Relaxed structures from a DFT study of interstitial H in amorphous In-Ga-Zn oxide (In:Ga:Zn = 1:3:6)

They can include metastable forms and reference structures, such as a clean host or a free molecule. Learned potentials proposed many of the starting structures, and made any amorphous part.

A periodic cell (Ga21In7O84Zn42), relaxed in r2SCAN:
154
Lattice="12.3828 0 0 0 12.3828 0 0 0 12.3828" pbc="T T T"
Zn 0.304 3.902 0.222
O 10.704 3.918 0.268
O 0.325 2.006 0.361
O 3.891 3.017 0.633
O 2.959 5.552 0.648
O 0.724 7.65 0.649
Ga 5.116 1.659 0.843
Ga 1.17 9.491 0.818
Ga 8.014 10.198 0.795
Zn 10.682 8.457 0.946
O 9.928 6.74 0.963
Ga 5.656 8.789 1.035
Zn 11.348 11.825 1.006
O 2.567 0.15 1.063
O 11.796 9.979 1.129
O 6.887 2.163 1.196
O 10.065 0.856 1.369
Zn 7.455 3.98 1.367
Zn 8.16 0.645 1.473
Zn 4.572 6.19 1.466
O 7.416 8.43 1.613
Ga 1.276 1.268 1.695
O 5.207 10.419 1.855
Zn 2.596 4.123 2.027
O 0.347 4.927 2.015
Zn 8.29 6.576 2.017
Zn 10.817 4.306 2.166
O 6.259 5.357 2.15
Ga 0.405 6.739 2.216
O 2.21 9.886 2.284
O 8.067 11.214 2.3
Zn 3.715 11.547 2.309
O 4.838 0.957 2.531
O 4.819 7.814 2.537
O 0.064 0.152 2.555
O 8.915 4.461 2.622
O 1.913 2.544 2.969
O 11.437 7.677 3.158
Zn 10.727 0.943 3.27
Zn 3.214 8.565 3.338
Zn 6.463 10.811 3.343
O 3.651 5.015 3.397
Zn 1.15 11.168 3.387
Zn 6.484 1.598 3.498
O 1.675 7.215 3.488
O 8.439 1.58 3.662
Zn 3.604 1.789 3.741
O 11.013 2.93 3.685
Ga 5.454 4.805 3.725
Zn 6.449 7.768 3.725
O 8.325 7.047 3.95
Ga 9.156 3.235 4.016
O 2.696 12.177 4.064
Zn 0.479 2.972 4.402
O 5.545 3.105 4.353
Ga 10.083 7.422 4.356
Zn 2.236 5.682 4.517
Zn 0.477 8.388 4.514
O 6.462 12.321 4.622
O 10.231 12.143 4.731
O 6.543 9.4 4.778
O 0.263 10.242 4.771
O 6.008 6.059 4.989
Zn 8.357 12.368 5.04
O 3.179 9.127 5.187
O 9.987 9.005 5.375
Ga 10.986 10.649 5.35
O 8.395 3.794 5.536
O 10.265 5.974 5.47
O 0.6 1.433 5.597
O 1.085 4.458 5.595
Ga 2.186 0.517 5.67
O 3.75 1.582 5.736
In 8.031 5.823 5.839
Zn 4.92 9.557 5.854
Zn 8.109 9.361 6.003
Zn 5.289 0.328 6.085
Zn 5.02 3.038 6.24
O 2.858 6.286 6.261
Zn 4.764 6.239 6.432
O 0.293 7.711 6.358
O 8.421 11.227 6.743
In 11.864 5.616 6.76
In 2.35 8.22 6.883
O 7.774 7.639 7.006
O 5.156 11.07 7.098
O 6.314 1.823 7.156
Zn 7.993 2.919 7.194
Ga 2.351 4.621 7.189
O 4.774 8.032 7.246
Zn 11.043 8.544 7.203
O 11.254 10.492 7.221
Zn 12.275 2.025 7.256
O 4.305 4.436 7.36
O 2.176 12.274 7.416
O 11.384 3.68 7.832
O 7.442 4.913 7.784
Zn 0.614 11.105 7.852
Zn 9.96 12.001 7.929
O 9.262 1.653 8.031
Zn 6.939 11.172 7.967
O 1.789 2.953 8.127
O 10.585 6.887 8.131
O 1.117 5.618 8.2
Ga 6.355 7.962 8.172
O 2.118 9.761 8.288
O 11.91 0.405 8.455
Zn 3.79 11.057 8.481
Ga 2.552 1.357 8.591
Zn 8.857 5.998 8.7
O 4.239 0.878 8.873
Zn 5.693 4.694 8.916
O 6.947 9.497 8.947
Ga 5.909 1.522 8.971
Ga 10.146 2.808 9.161
In 0.408 4.211 9.534
O 5.887 6.793 9.547
O 6.853 0.002 9.601
Zn 11.602 7.349 9.703
O 9.378 11.106 9.708
O 6.303 3.052 9.827
O 9.404 4.4 9.813
O 12.059 9.131 9.919
Zn 1.7 9.137 10.107
O 1.81 0.728 10.189
Ga 12.364 0.819 10.249
O 11.682 2.547 10.246
O 4.346 10.783 10.326
O 8.651 7.127 10.415
In 8.305 9.213 10.425
O 4.362 5.019 10.462
O 2.602 7.439 10.484
Ga 8.552 0.168 10.556
Ga 4.305 6.879 10.614
O 9.155 1.866 10.83
Zn 7.88 3.399 10.802
O 11.932 5.868 10.81
Zn 11.008 10.419 10.831
O 1.632 4.278 11.224
Ga 5.939 11.422 11.157
Zn 6.953 6.507 11.32
O 11.447 12.174 11.423
In 3.002 11.954 11.503
In 9.907 5.552 11.616
Ga 3.411 4.205 11.742
Zn 1.457 6.386 11.692
O 1.814 10.225 11.676
O 4.947 0.43 11.898
O 6.605 9.742 11.855
O 7.793 4.918 12.045
O 9.487 9.611 12.118
O 7.723 11.968 12.088
O 5.299 7.282 12.196
Zn 10.647 1.994 12.286
